Relaxed point defects in BaSiP2 (I-42d)

Each is one defect in a periodic cell, named by the atoms that it adds and removes. Nearby atoms may have rearranged, and its site needn't be the most stable one. Unless it was free, the lattice is the bulk crystal's, which may come from another functional.

One P vacancy (Ba12P23Si12, charge +3), loosely relaxed in r2SCAN:
47
Lattice="-7.0798 0 7.8887 -7.0798 0 -7.8887 -3.5399 -10.6197 -3.9444" pbc="T T T"
P -12.374 -9.609 -8.956
P -8.811 -4.532 -8.88
Si -10.662 -10.574 -7.874
Ba -7.088 -7.04 -7.748
P -9.632 -8.85 -6.878
Si -10.629 -7.077 -5.9
Ba -7.083 -3.527 -5.902
Ba -7.101 -10.591 -5.822
P -5.388 -0.881 -5.117
P -12.505 -8.086 -4.959
P -5.306 -8.102 -4.88
P -8.849 -6.085 -4.946
Si -13.99 -6.694 -4.167
Ba -10.549 -3.528 -3.996
Si -7.094 -7.088 -3.921
Ba -3.588 -3.544 -3.896
P -8.116 -8.852 -2.95
P -8.047 -1.774 -2.964
P -6.072 -5.339 -2.932
P -13.087 -5.186 -2.921
Ba -10.611 -0.05 -2.132
Ba -10.629 -7.079 -1.97
Si -7.068 -3.559 -1.963
Si -14.17 -3.433 -1.962
Ba -3.536 -7.046 -1.922
P -12.485 -9.597 -1.013
P -8.861 -4.578 -1.026
P -12.349 -2.503 -1.001
P -5.297 -2.545 -1.005
Ba -7.081 -7.107 -0.087
Si -10.628 -10.601 -0.032
Si -10.64 -3.618 -0.03
Si -3.522 -3.548 -0.01
Ba -7.09 -0.018 -0.023
P -9.55 -1.89 0.945
P -9.62 -8.858 0.989
P -4.547 -5.329 0.964
P -2.53 -1.777 0.991
P -11.621 -5.313 1.052
Si -3.558 -0.008 1.947
Si -10.659 -7.134 1.965
Ba -7.05 -3.536 1.967
Si -10.441 -0.383 2.196
P -5.34 -1.007 2.925
P -8.931 -6.169 3.124
P -8.127 -1.711 4.929
Ba -7.09 -0.025 7.867

One P vacancy (Ba12P23Si12, charge +1), relaxed in r2SCAN:
47
Lattice="-7.0798 0 7.8887 -7.0798 0 -7.8887 -3.5399 -10.6197 -3.9444" pbc="T T T"
P -12.381 -9.596 -8.948
P -8.807 -4.547 -8.852
Si -10.655 -10.6 -7.906
Ba -7.062 -7.079 -7.814
P -9.644 -8.84 -6.918
Ba -7.083 -10.591 -5.917
Si -10.644 -7.072 -5.91
Ba -7.074 -3.527 -5.897
P -8.841 -6.076 -4.97
P -5.344 -0.959 -4.966
P -12.447 -8.096 -4.904
P -5.318 -8.104 -4.898
Ba -10.593 -3.55 -3.96
Si -7.094 -7.082 -3.929
Si -14.165 -7.029 -3.909
P -13.152 -5.284 -2.963
P -6.058 -5.325 -2.952
P -8.075 -1.782 -2.958
P -8.113 -8.844 -2.944
Ba -10.614 -7.068 -1.968
Ba -3.5 -7.041 -1.988
Si -14.148 -3.507 -1.966
Si -7.057 -3.55 -1.967
Ba -10.591 -0.021 -2.034
P -12.427 -9.589 -1.086
P -8.818 -4.57 -0.977
P -12.342 -2.527 -1.03
P -5.268 -2.528 -1.042
Si -10.651 -10.614 -0.022
Ba -7.079 -7.114 0.007
Si -10.602 -3.569 -0.015
Si -3.517 -3.534 -0.013
Ba -14.106 -0.014 0.04
Ba -7.075 -0.027 -0.004
P -9.636 -8.877 1.035
P -11.625 -5.308 0.994
P -4.549 -5.304 0.967
P -9.605 -1.819 1.006
P -2.52 -1.766 0.994
Si -10.633 -0.034 1.892
Si -10.655 -7.1 1.985
Ba -7.054 -3.569 2.002
Si -3.557 -0.001 1.956
P -5.328 -1.007 2.947
P -8.908 -6.103 3.018
Ba -10.642 -3.486 3.912
P -8.104 -1.748 4.951

One P vacancy (Ba12P23Si12, charge -1), loosely relaxed in r2SCAN:
47
Lattice="-7.0798 0 7.8887 -7.0798 0 -7.8887 -3.5399 -10.6197 -3.9444" pbc="T T T"
P -12.379 -9.587 -8.94
P -8.793 -4.513 -8.874
P -9.666 -8.83 -6.941
Ba -7.104 -10.582 -5.98
Ba -14.13 -10.607 -5.901
Si -10.696 -7.102 -5.885
Ba -7.041 -3.538 -5.897
P -8.845 -6.089 -5.005
P -5.316 -8.112 -4.904
P -5.323 -1.012 -4.915
P -12.476 -8.057 -4.793
Ba -10.552 -3.527 -3.962
Si -7.099 -0.007 -3.974
Ba -17.598 -10.61 -3.88
Si -7.102 -7.085 -3.95
Si -14.283 -7.016 -3.632
P -8.124 -8.842 -2.955
P -6.048 -5.324 -2.978
P -13.11 -5.141 -3.018
P -8.074 -1.754 -2.908
Si -7.104 -10.609 -1.979
Ba -10.681 -7.078 -1.993
Ba -3.445 -7.044 -2.025
Si -7.046 -3.555 -1.972
Si -14.098 -3.462 -1.947
P -12.479 -9.641 -1.17
P -8.828 -4.607 -1.066
P -12.313 -2.493 -0.962
P -5.266 -2.528 -1.017
Si -10.704 -10.588 -0.043
Ba -14.131 -7.073 -0.036
Si -10.558 -3.592 -0.019
Si -3.509 -3.539 -0.012
Ba -7.133 -0.049 0.031
Ba -7.103 -7.104 0.059
P -11.639 -5.34 0.94
P -4.542 -5.323 0.942
P -9.663 -8.877 1.032
P -2.519 -1.763 1.008
P -9.546 -1.978 1.127
Si -10.725 -0.091 1.632
Si -10.649 -7.072 1.992
Ba -7.002 -3.605 2.053
P -8.861 -6.068 2.913
P -5.331 -0.987 2.973
Ba -10.585 -3.507 3.91
P -8.1 -1.71 4.998

One P vacancy (Ba12P23Si12, charge +2, atomic moments summing to 0.4 μB), loosely relaxed in r2SCAN:
47
Lattice="-7.0798 0 7.8887 -7.0798 0 -7.8887 -3.5399 -10.6197 -3.9444" pbc="T T T"
P -12.381 -9.597 -8.954
P -8.803 -4.538 -8.867
Si -10.665 -10.586 -7.891
Ba -7.07 -7.061 -7.783
P -9.642 -8.847 -6.9
Ba -7.088 -10.591 -5.872
Si -10.635 -7.072 -5.909
Ba -7.074 -3.541 -5.906
P -8.843 -6.081 -4.964
P -5.37 -0.956 -4.998
P -12.48 -8.086 -4.937
P -5.309 -8.111 -4.885
Si -14.08 -6.842 -4.045
Ba -10.566 -3.537 -3.977
Si -7.093 -7.086 -3.931
Ba -3.565 -3.504 -3.935
P -6.067 -5.328 -2.951
P -8.062 -1.775 -2.954
P -8.115 -8.847 -2.95
P -13.117 -5.223 -2.943
Ba -10.609 -0.034 -2.076
Ba -10.626 -7.078 -1.97
Ba -3.519 -7.03 -1.97
Si -7.062 -3.555 -1.962
Si -14.155 -3.463 -1.961
P -12.46 -9.598 -1.049
P -8.841 -4.581 -1.008
P -12.342 -2.513 -1.008
P -5.282 -2.536 -1.02
Si -10.638 -10.609 -0.024
Ba -7.088 -7.103 -0.042
Si -10.62 -3.602 -0.024
Si -3.514 -3.539 -0.014
Ba -14.13 -0.023 0.024
Ba -7.093 -0.022 -0.004
P -9.631 -8.867 1.013
P -11.627 -5.318 1.015
P -4.542 -5.319 0.953
P -9.576 -1.881 0.998
P -2.523 -1.77 0.996
Si -10.662 -7.119 1.975
Ba -7.034 -3.56 1.99
Si -10.55 -0.209 2.024
Si -3.559 -0.004 1.952
P -5.333 -1.008 2.941
P -8.926 -6.108 3.043
P -8.111 -1.724 4.952

One Ba vacancy (Ba11P24Si12, charge -2), loosely relaxed in r2SCAN:
47
Lattice="-7.0798 0 7.8887 -7.0798 0 -7.8887 -3.5399 -10.6197 -3.9444" pbc="T T T"
P -8.905 -4.584 -8.923
P -12.462 -9.635 -8.712
Ba -7.078 -7.084 -7.877
P -9.585 -8.867 -6.841
Ba -7.016 -3.243 -6.053
Si -10.581 -7.058 -5.899
Ba -14.364 -10.556 -5.793
P -8.769 -6.004 -5.007
P -12.348 -8.085 -4.905
P -5.256 -8.111 -4.901
P -5.201 -0.992 -4.7
Si -7.033 -7.056 -3.983
Ba -10.625 -3.532 -3.954
Si -14.147 -7.116 -3.919
Ba -3.562 -3.637 -3.928
Si -7.076 0.001 -3.894
P -15.199 -8.89 -2.987
P -8.06 -8.825 -2.982
P -13.16 -5.337 -2.917
P -6.065 -5.342 -2.872
P -8.111 -1.751 -2.909
Ba -3.563 -7.337 -2.088
Si -7.061 -10.601 -1.972
Ba -10.591 -7.072 -2.003
Si -14.201 -3.549 -1.998
Si -7.093 -3.542 -1.969
Ba -3.303 -0.03 -1.86
P -12.369 -9.617 -1.072
P -8.879 -4.543 -0.992
P -12.446 -2.505 -1.016
P -5.303 -2.533 -1.01
Ba -7.043 -7.064 0.015
Si -10.687 -3.541 -0.038
Si -3.549 -3.53 0.016
Ba -7.072 -0.014 -0.019
P -9.636 -8.777 0.819
P -11.651 -5.292 1.026
P -4.542 -5.288 1.043
P -9.662 -1.781 0.967
P -2.519 -1.743 0.953
Si -10.612 -7.092 1.949
Ba -7.108 -3.521 1.947
Si -10.65 -0.013 1.99
P -8.795 -6.095 2.892
P -5.317 -0.998 2.904
Si -7.09 -0.004 3.904
P -8.088 -1.862 4.748

One Si vacancy (Ba12P24Si11, charge -4), loosely relaxed in r2SCAN:
47
Lattice="-7.0798 0 7.8887 -7.0798 0 -7.8887 -3.5399 -10.6197 -3.9444" pbc="T T T"
P -12.53 -9.683 -8.876
P -8.865 -4.547 -8.842
Ba -7.064 -7.072 -7.834
Ba -7.074 -0.006 -7.741
P -9.651 -8.682 -6.977
Ba -7.215 -10.594 -6.069
Si -10.464 -6.982 -5.9
Ba -7.074 -3.296 -5.78
P -5.33 -8.115 -4.965
P -12.34 -8.005 -4.946
P -5.107 -0.982 -4.853
P -8.783 -5.909 -4.834
Si -14.15 -7.107 -3.928
Si -7.082 -7.075 -3.93
Ba -10.649 -3.504 -3.932
Ba -3.612 -3.62 -3.844
P -8.224 -8.86 -3.163
P -8.052 -1.973 -3.036
P -15.102 -8.885 -2.936
P -13.171 -5.319 -2.904
P -6.069 -5.456 -2.754
Ba -10.453 -0.024 -2.135
Si -7.168 -10.487 -2.024
Ba -10.612 -7.092 -2.004
Si -7.24 -3.662 -1.95
Si -14.187 -3.535 -1.948
Ba -3.528 -7.257 -1.79
P -12.334 -9.616 -1.085
P -5.349 -2.618 -1.067
P -12.367 -2.514 -1.037
P -8.884 -4.718 -0.807
Ba -7.069 -0.024 -0.363
Si -10.631 -10.616 -0.026
Si -10.63 -3.56 0.018
Si -3.575 -3.504 0.004
Ba -6.997 -7.138 0.051
P -9.503 -1.757 0.76
P -9.617 -8.854 1.006
P -2.615 -1.718 0.976
P -11.672 -5.238 1.141
P -4.532 -5.23 1.09
Ba -7.108 -3.511 1.946
Si -10.534 -0.139 1.937
Si -10.622 -7.071 2.001
P -5.36 -0.989 2.889
P -8.83 -6.072 2.963
P -8.111 -1.768 4.928

One Si vacancy (Ba12P24Si11, charge -3, atomic moments summing to 0.5 μB), loosely relaxed in r2SCAN:
47
Lattice="-7.0798 0 7.8887 -7.0798 0 -7.8887 -3.5399 -10.6197 -3.9444" pbc="T T T"
P -12.503 -9.707 -8.823
P -8.863 -4.549 -8.841
Ba -7.072 -7.074 -7.839
Ba -7.065 -0.018 -7.751
P -9.652 -8.717 -6.987
Ba -7.196 -10.582 -6.056
Ba -14.053 -10.615 -6.017
Si -10.486 -7.007 -5.914
Ba -7.073 -3.355 -5.803
P -5.313 -8.114 -4.944
P -12.345 -8.016 -4.949
P -8.794 -5.941 -4.847
P -5.153 -1.01 -4.839
Ba -10.599 -10.609 -4.236
Ba -10.685 -3.543 -3.958
Si -14.148 -7.107 -3.933
Si -7.072 -7.075 -3.936
Ba -3.57 -3.615 -3.876
P -8.162 -8.848 -3.071
P -8.13 -1.929 -3.039
P -15.119 -8.883 -2.945
P -13.174 -5.329 -2.9
P -6.051 -5.419 -2.806
Si -7.144 -10.556 -1.99
Ba -10.611 -7.085 -1.993
Si -7.168 -3.611 -1.989
Si -14.187 -3.539 -1.954
Ba -3.516 -7.238 -1.795
P -12.346 -9.613 -1.08
P -5.33 -2.579 -1.069
P -12.373 -2.519 -1.04
P -8.867 -4.637 -0.88
Si -10.637 -10.615 -0.021
Ba -7.029 -7.121 0.027
Si -10.626 -3.538 0.008
Si -3.575 -3.52 -0.002
P -9.528 -1.744 0.809
P -9.62 -8.855 1.002
P -2.599 -1.746 0.976
P -11.648 -5.254 1.099
P -4.545 -5.249 1.069
Ba -7.11 -3.507 1.942
Si -10.615 -7.074 1.998
Si -10.572 -0.115 1.969
P -8.813 -6.073 2.933
P -5.366 -1.005 2.9
P -8.111 -1.766 4.932

One interstitial P atom (Ba12P25Si12, charge +1), loosely relaxed in r2SCAN:
49
Lattice="-7.0798 0 7.8887 -7.0798 0 -7.8887 -3.5399 -10.6197 -3.9444" pbc="T T T"
P -12.412 -9.557 -8.937
P -8.817 -4.54 -8.868
Si -10.667 -10.523 -7.922
Ba -7.091 -7.003 -7.579
P -9.653 -8.877 -6.812
Ba -7.087 -3.495 -5.957
Ba -7.093 -10.577 -5.888
Si -10.707 -7.109 -5.889
P -5.379 -0.757 -5.297
P -12.502 -8.078 -4.887
P -5.336 -8.028 -4.877
P -8.919 -6.08 -4.947
Si -14.198 -6.86 -3.972
Ba -10.546 -3.52 -3.964
Si -7.154 -7.05 -3.931
P -6.115 -5.246 -3.069
P -15.183 -10.045 -2.999
P -13.098 -5.172 -3.007
P -8.017 -1.738 -3.034
P -8.139 -8.82 -2.93
P -15.087 -8.048 -2.336
Ba -10.597 -0.036 -2.132
Si -7.106 -10.593 -1.982
Ba -10.729 -7.067 -1.983
Si -7.073 -3.519 -2.019
Ba -3.703 -6.956 -1.919
Si -14.128 -3.498 -1.944
P -8.892 -4.566 -1.19
P -5.276 -2.529 -1.073
P -12.336 -2.496 -0.988
P -12.344 -9.623 -0.907
Ba -0.215 -0.041 -0.163
Si -10.608 -3.625 -0.072
Ba -7.172 -7.026 -0.031
Si -3.535 -3.55 -0.034
Ba -7.095 -0.029 -0.013
Si -10.576 -10.618 0.058
P -4.551 -5.355 0.919
P -11.638 -5.289 0.987
P -2.584 -1.778 1.007
P -9.623 -8.842 1.085
P -9.341 -2.189 1.081
Si -10.641 -7.044 1.991
Ba -6.824 -3.565 2.088
Si -10.127 -0.472 2.129
P -8.815 -5.953 2.73
P -5.293 -0.978 2.979
Ba -10.598 -3.578 3.899
P -8.09 -1.758 4.954

One interstitial P atom (Ba12P25Si12, charge +3), loosely relaxed in r2SCAN:
49
Lattice="-7.0798 0 7.8887 -7.0798 0 -7.8887 -3.5399 -10.6197 -3.9444" pbc="T T T"
P -9.369 -9.232 -9.422
P -12.49 -9.604 -8.828
P -8.849 -4.549 -8.849
P -9.686 -8.895 -7.067
Si -10.672 -6.998 -6.014
Ba -7.114 -3.485 -5.994
Ba -7.059 -10.575 -5.855
P -8.864 -6.07 -5.075
P -5.466 -0.694 -5.099
P -12.342 -8.104 -4.918
P -5.345 -8.056 -4.933
Si -7.153 -7.072 -4.006
Ba -10.6 -3.578 -3.969
Si -14.077 -6.991 -3.927
Si -7.388 -0.123 -3.811
P -6.215 -5.18 -3.187
P -14.795 -9.011 -2.953
P -8.121 -8.829 -2.967
P -13.12 -5.293 -2.868
P -8.216 -1.803 -2.717
Ba -3.852 -6.717 -2.067
Si -7.135 -10.615 -1.971
Ba -10.581 -7.053 -1.983
Ba -10.665 -0.008 -1.987
Si -7.094 -3.578 -1.927
Si -14.18 -3.524 -1.93
P -5.28 -2.517 -1.117
P -12.365 -2.529 -1.013
P -12.24 -9.604 -0.921
P -8.83 -4.598 -0.922
Ba -14.09 -7.02 0.04
Si -10.651 -3.602 -0.027
Si -3.546 -3.495 -0.04
Ba -7.142 -7.117 0.062
Ba -7.046 -0.088 0.1
P -4.612 -5.264 0.907
P -9.52 -1.939 1.006
P -2.561 -1.745 0.989
P -9.593 -8.863 1.099
P -11.624 -5.293 1.056
Si -10.63 -7.086 2.006
Si -10.219 -0.131 1.988
Ba -7.047 -3.598 2.082
P -5.305 -1.047 2.97
P -8.879 -6.114 3.086
Ba -10.691 -10.617 3.82
Ba -10.631 -3.46 3.876
Si -6.991 -0.03 4.028
P -8.092 -1.766 4.961

One interstitial P atom (Ba12P25Si12, charge -1), loosely relaxed in r2SCAN:
49
Lattice="-7.0798 0 7.8887 -7.0798 0 -7.8887 -3.5399 -10.6197 -3.9444" pbc="T T T"
P -11.148 -10.331 -9.554
P -8.855 -4.535 -8.85
P -9.459 -8.814 -6.74
Ba -14.083 -10.597 -5.853
Si -10.55 -7.015 -5.883
Ba -7.045 -3.135 -5.922
P -8.766 -5.916 -5.026
P -12.311 -8.054 -4.909
P -5.313 -8.02 -4.936
P -4.766 -1.143 -4.571
Si -7.098 -7.005 -3.967
Ba -10.601 -3.447 -3.989
Si -14.129 -7.125 -3.941
Ba -3.485 -3.8 -3.777
Si -6.571 -0.12 -3.803
P -8.227 -8.774 -3.145
P -15.176 -8.9 -2.98
P -13.161 -5.311 -2.963
P -7.971 -1.718 -2.937
P -6.078 -5.359 -2.831
Si -7.306 -10.526 -2.081
Ba -10.608 -7.02 -2.03
Si -14.194 -3.543 -2.011
Si -7.083 -3.53 -1.965
Ba -3.469 -0.002 -1.88
Ba -3.59 -7.309 -1.835
P -12.325 -9.535 -1.125
P -12.359 -2.556 -1.088
P -8.898 -4.514 -1.038
P -5.312 -2.549 -0.994
P -5.828 -9.617 -0.731
Si -10.654 -10.607 -0.13
Ba -7.058 -0.004 -0.058
Ba -14.123 -7.011 0.026
Ba -7.109 -6.927 0.017
Si -10.63 -3.521 -0.001
Si -3.553 -3.498 0.022
P -9.607 -8.814 0.842
P -9.567 -1.738 0.868
P -2.588 -1.673 0.928
P -4.533 -5.266 1.045
P -11.646 -5.223 1.08
Si -10.611 -7.061 1.926
Ba -7.134 -3.539 1.929
Si -10.527 -0.009 1.957
P -5.43 -1.03 2.812
P -8.782 -6.133 2.882
Ba -10.535 -10.593 3.359
P -8.117 -1.797 4.805

One interstitial P atom (Ba12P25Si12, charge -3), loosely relaxed in r2SCAN:
49
Lattice="-7.0798 0 7.8887 -7.0798 0 -7.8887 -3.5399 -10.6197 -3.9444" pbc="T T T"
P -10.48 -10.376 -9.916
P -8.778 -4.495 -8.929
P -12.854 -9.604 -8.316
P -9.508 -8.837 -6.736
Si -10.572 -7.015 -5.892
Ba -6.909 -3.12 -5.931
Ba -7.069 -10.603 -5.666
Ba -14.16 -10.46 -5.648
P -8.766 -5.907 -5.075
P -5.342 -7.984 -4.946
P -12.32 -7.924 -4.789
Ba -10.489 -3.323 -4.08
P -4.81 -1.275 -4.145
Ba -10.639 -10.591 -3.964
Si -7.119 -6.971 -3.976
Si -6.733 -0.068 -3.848
Si -14.089 -6.893 -3.684
P -13.017 -4.943 -3.265
P -8.176 -8.72 -3.01
P -6.054 -5.307 -2.904
P -8.021 -1.657 -2.897
P -15.634 -9.492 -2.714
Si -14.116 -3.437 -2.08
Ba -10.731 -6.992 -2.049
Si -7.046 -3.497 -1.986
Si -7.161 -10.418 -1.877
Ba -3.63 -7.355 -1.86
P -12.452 -9.622 -1.226
P -8.92 -4.512 -1.188
P -12.349 -2.481 -1.016
P -5.317 -2.549 -0.89
Si -10.704 -10.584 -0.229
Ba -14.229 -7.111 -0.095
Si -10.622 -3.577 -0.061
Ba -7.127 -6.94 -0.018
Si -3.472 -3.481 0.005
P -9.661 -8.806 0.773
P -11.682 -5.31 0.927
P -4.471 -5.291 0.925
P -9.582 -1.898 0.997
P -2.531 -1.642 0.998
Si -10.621 -7.069 1.902
Ba -7.032 -3.585 1.907
Si -10.683 -0.321 2.166
P -5.425 -0.962 2.747
P -8.748 -6.169 2.789
Ba -10.469 -3.868 4.038
P -8.153 -1.785 4.689
Ba -7.197 -0.053 7.056

One interstitial P atom (Ba12P25Si12, charge +2, atomic moments summing to 0.5 μB), loosely relaxed in r2SCAN:
49
Lattice="-7.0798 0 7.8887 -7.0798 0 -7.8887 -3.5399 -10.6197 -3.9444" pbc="T T T"
P -9.034 -9.177 -9.431
P -12.414 -9.573 -8.879
P -8.854 -4.526 -8.816
Ba -7.118 -7.054 -7.749
P -9.718 -8.948 -6.68
Ba -7.047 -10.585 -5.866
Si -10.68 -7.032 -5.917
Ba -7.116 -3.456 -5.93
P -5.36 -0.656 -5.055
P -8.872 -6.048 -4.991
P -12.412 -8.076 -4.927
P -5.357 -8.063 -4.909
Si -7.145 -7.06 -3.953
Ba -10.661 -3.594 -3.956
Si -14.137 -7.006 -3.939
Si -7.306 -0.01 -3.767
P -14.807 -9.13 -3.275
P -6.164 -5.214 -3.101
P -8.113 -8.805 -2.902
P -8.171 -1.839 -2.909
P -13.181 -5.325 -2.834
Ba -10.629 -0.049 -2.117
Si -7.108 -10.596 -1.963
Ba -10.641 -7.059 -1.968
Ba -3.767 -6.776 -2.029
Si -7.107 -3.562 -1.944
Si -14.192 -3.515 -1.92
P -5.303 -2.509 -1.096
P -12.312 -9.602 -0.964
P -8.857 -4.61 -0.986
P -12.372 -2.516 -1.014
Si -10.656 -3.618 -0.05
Ba -7.13 -7.104 0.048
Si -3.572 -3.495 -0.02
Ba -7.05 -0.035 0.058
P -4.592 -5.286 0.943
P -9.492 -1.968 0.94
P -11.662 -5.292 1.04
P -2.568 -1.74 0.983
P -9.631 -8.859 1.073
Si -10.253 -0.157 1.876
Si -10.664 -7.079 1.997
Ba -7.037 -3.596 2.058
P -5.312 -1.019 2.955
P -8.912 -6.092 3.05
Ba -10.676 -10.598 3.879
Ba -10.652 -3.458 3.863
Si -7.039 -0.016 3.986
P -8.101 -1.775 4.93

One interstitial P atom (Ba12P25Si12, charge -2, atomic moments summing to 0.3 μB), loosely relaxed in r2SCAN:
49
Lattice="-7.0798 0 7.8887 -7.0798 0 -7.8887 -3.5399 -10.6197 -3.9444" pbc="T T T"
P -11.104 -10.349 -9.571
P -8.855 -4.534 -8.831
Ba -7.045 -7.013 -7.84
P -9.464 -8.836 -6.709
Ba -14.12 -10.606 -5.877
Si -10.562 -7.009 -5.893
Ba -7.041 -3.102 -5.925
Ba -6.981 -10.613 -5.823
P -8.774 -5.915 -5.03
P -12.322 -8.055 -4.929
P -5.303 -8.013 -4.933
P -4.744 -1.164 -4.549
Ba -10.607 -10.618 -3.999
Si -7.1 -7 -3.982
Ba -10.617 -3.472 -3.982
Si -14.123 -7.125 -3.944
Si -6.55 -0.131 -3.787
Ba -3.492 -3.828 -3.749
P -8.212 -8.763 -3.134
P -15.179 -8.899 -2.977
P -13.165 -5.324 -2.939
P -7.97 -1.704 -2.927
P -6.099 -5.369 -2.816
Si -7.293 -10.519 -2.078
Ba -10.613 -7.029 -2.025
Si -14.195 -3.553 -1.997
Si -7.098 -3.526 -1.948
Ba -3.59 -7.3 -1.82
P -12.327 -9.532 -1.121
P -12.361 -2.545 -1.098
P -8.911 -4.525 -1.037
P -5.32 -2.538 -0.993
P -5.797 -9.622 -0.74
Si -10.648 -10.619 -0.142
Ba -7.11 -6.957 0.03
Si -10.642 -3.512 -0.015
Si -3.564 -3.487 0.024
P -9.623 -8.803 0.819
P -9.585 -1.716 0.844
P -2.582 -1.654 0.903
P -4.533 -5.251 1.045
P -11.639 -5.205 1.098
Si -10.602 -7.059 1.929
Ba -7.148 -3.526 1.9
Si -10.535 -0.009 1.964
P -5.421 -1.04 2.797
P -8.764 -6.127 2.875
Ba -10.538 -10.579 3.326
P -8.106 -1.822 4.782

One interstitial Ba atom (Ba13P24Si12, charge +2), loosely relaxed in r2SCAN:
49
Lattice="-7.0798 0 7.8887 -7.0798 0 -7.8887 -3.5399 -10.6197 -3.9444" pbc="T T T"
Ba -8.962 -8.149 -9.314
P -12.253 -9.512 -8.936
P -8.889 -4.62 -8.808
Ba -6.796 -6.842 -7.37
P -9.607 -9.024 -6.529
Ba -7.129 -3.359 -6.032
Si -10.635 -7.093 -5.907
P -12.358 -8.172 -5.001
P -8.898 -6.035 -4.972
P -5.316 -0.918 -5.002
P -5.345 -8.069 -4.789
Si -14.095 -7.216 -3.997
Si -7.202 -7.052 -3.931
Ba -10.698 -3.627 -3.932
Si -7.072 -0.011 -3.858
P -14.864 -9.352 -3.663
P -6.374 -4.992 -3.464
P -8.119 -1.801 -3.053
P -8.095 -8.748 -2.784
P -13.224 -5.536 -2.747
Ba -10.578 -0.141 -2.272
Si -7.033 -10.553 -1.974
Ba -4.371 -6.387 -2.035
Si -14.193 -3.641 -1.952
Si -7.136 -3.508 -2.01
Ba -10.638 -7.13 -1.906
Ba -3.48 -0.054 -1.942
P -12.336 -2.63 -1.086
P -5.311 -2.567 -1.072
P -12.492 -9.618 -0.958
P -8.784 -4.629 -0.966
Si -10.557 -3.592 -0.032
Si -3.586 -3.533 0.025
Ba -7.06 -0.052 0.08
Ba -7.216 -7.233 0.242
P -4.594 -5.319 1.018
P -9.512 -1.918 0.997
P -2.583 -1.727 0.955
P -9.705 -8.906 1.055
P -11.498 -5.231 1.157
Si -10.52 -0.133 1.833
Si -10.628 -7.117 2.076
Ba -7.085 -3.619 2.06
P -5.311 -0.975 2.912
P -8.91 -6.182 3.204
Ba -10.615 -3.426 3.821
Si -7.128 -0.022 3.935
P -8.074 -1.85 4.915
Ba -7.093 -0.066 7.738

One interstitial Ba atom (Ba13P24Si12, charge +1, atomic moments summing to 0.4 μB), loosely relaxed in r2SCAN:
49
Lattice="-7.0798 0 7.8887 -7.0798 0 -7.8887 -3.5399 -10.6197 -3.9444" pbc="T T T"
Ba -8.895 -8.124 -9.314
P -12.202 -9.501 -9.012
P -8.875 -4.62 -8.798
Si -10.607 -10.608 -7.826
Ba -6.812 -6.843 -7.28
P -9.599 -9.028 -6.531
Ba -7.116 -3.368 -6.044
Si -10.632 -7.101 -5.898
P -12.372 -8.183 -5.033
P -5.313 -0.924 -4.997
P -8.917 -6.05 -4.917
P -5.322 -8.064 -4.758
Si -14.098 -7.223 -4.022
Ba -10.694 -3.602 -3.955
Si -7.188 -7.06 -3.893
P -14.877 -9.362 -3.692
P -6.353 -4.98 -3.487
P -8.107 -1.78 -3.046
P -8.107 -8.789 -2.809
P -13.229 -5.54 -2.762
Ba -10.598 -0.135 -2.321
Ba -4.365 -6.42 -2.026
Si -7.113 -3.502 -2.03
Si -7.053 -10.564 -1.93
Ba -10.64 -7.122 -1.893
Si -14.189 -3.636 -1.948
Ba -3.484 -0.043 -1.888
P -12.317 -2.622 -1.101
P -5.302 -2.565 -1.064
P -8.76 -4.615 -0.965
P -12.545 -9.597 -0.937
Si -10.544 -3.583 -0.035
Si -3.578 -3.533 0.036
Ba -7.086 -0.053 0.075
Ba -7.203 -7.25 0.194
P -9.722 -8.915 1.032
P -4.584 -5.327 1.02
P -9.516 -1.915 1.023
P -2.592 -1.745 1.006
P -11.488 -5.22 1.149
Si -10.536 -0.122 1.828
Si -10.627 -7.126 2.067
Ba -7.087 -3.629 2.05
P -5.381 -0.976 2.872
P -8.895 -6.181 3.16
Ba -10.615 -3.429 3.835
Si -7.164 -0.038 3.92
P -8.093 -1.843 4.953
Ba -7.111 -0.053 7.772

One interstitial Si atom (Ba12P24Si13, charge +4), loosely relaxed in r2SCAN:
49
Lattice="-7.0798 0 7.8887 -7.0798 0 -7.8887 -3.5399 -10.6197 -3.9444" pbc="T T T"
Si -9.571 -9.445 -9.155
P -12.111 -9.596 -9.011
P -8.856 -4.502 -8.902
Ba -7.062 -6.997 -7.864
P -9.683 -8.883 -6.943
Si -10.732 -6.977 -5.954
Ba -7.128 -3.546 -5.997
Ba -7.064 -10.59 -5.867
Ba -14.272 -10.609 -5.844
P -8.894 -6.08 -5.04
P -12.449 -8.105 -4.931
P -5.329 -8.054 -4.89
P -5.486 -0.928 -4.941
Si -7.141 -7.052 -3.993
Ba -10.628 -3.559 -3.957
Si -14.178 -6.958 -3.942
Si -7.321 -0.199 -3.633
P -6.207 -5.174 -3.13
P -8.092 -8.804 -2.95
P -13.143 -5.303 -2.903
P -15.127 -8.906 -2.837
P -8.3 -1.793 -2.589
Ba -3.73 -6.705 -2.167
Si -7.041 -10.582 -2.069
Si -14.167 -3.507 -1.989
Ba -10.605 -7.044 -1.949
Si -7.109 -3.578 -1.874
P -5.313 -2.491 -1.063
P -12.359 -9.581 -0.955
P -12.36 -2.552 -1.03
P -8.831 -4.591 -0.859
Si -10.555 -10.594 0
Ba -7.082 -7.141 -0.013
Si -10.661 -3.591 0.008
Si -3.55 -3.485 -0.042
Ba -7.107 -0.03 0.153
P -4.617 -5.266 0.888
P -9.617 -8.817 1.011
P -11.662 -5.301 1.033
P -9.629 -1.849 1.038
P -2.511 -1.742 0.96
Si -10.648 -7.073 1.978
Ba -7.043 -3.539 2.043
Si -10.447 -0.093 2.056
P -8.888 -6.052 2.975
P -5.196 -0.946 3.004
Ba -10.631 -3.427 3.858
P -8.075 -1.744 4.879
Ba -7.131 -0.067 7.637
